Relaxed structures: PtGa with Ni on 1 of 12 Pt sites and Al on 3 of 12 Ga sites

The cell and atoms relaxed within their starting symmetry. The learned potential PET-MAD chose the sites of any additives.

The crystal (Al3Ga9NiPt11), relaxed in r2SCAN:
24
Lattice="6.9128 -0.0026 -0.0014 -3.4587 5.9871 0.0002 -0.0017 -0.0007 8.4653" pbc="T T T"
Pt 3.469 3.969 0.559
Ga 3.458 0.014 0.782
Pt 5.876 0.59 1.702
Pt 1.732 1.788 1.703
Pt -0.693 3.582 1.7
Al 4.11 2.378 2.552
Ga 1.758 4.249 2.617
Ga -2.394 5.36 2.576
Pt 3.493 0.018 3.383
Ga -0.029 1.957 3.623
Pt 2.441 2.619 4.509
Pt -1.771 3.839 4.507
Ni 2.712 5.565 4.534
Ga 4.553 1.327 5.348
Ga 1.682 0.262 5.372
Ga 0.664 4.378 5.362
Pt -0.027 1.972 6.196
Ga 3.439 4.034 6.409
Pt 2.777 1.599 7.324
Pt -1.042 4.579 7.346
Pt 1.759 5.79 7.323
Al 0.656 0.37 8.202
Al 5.191 2.234 8.203
Ga 1.073 3.343 8.203
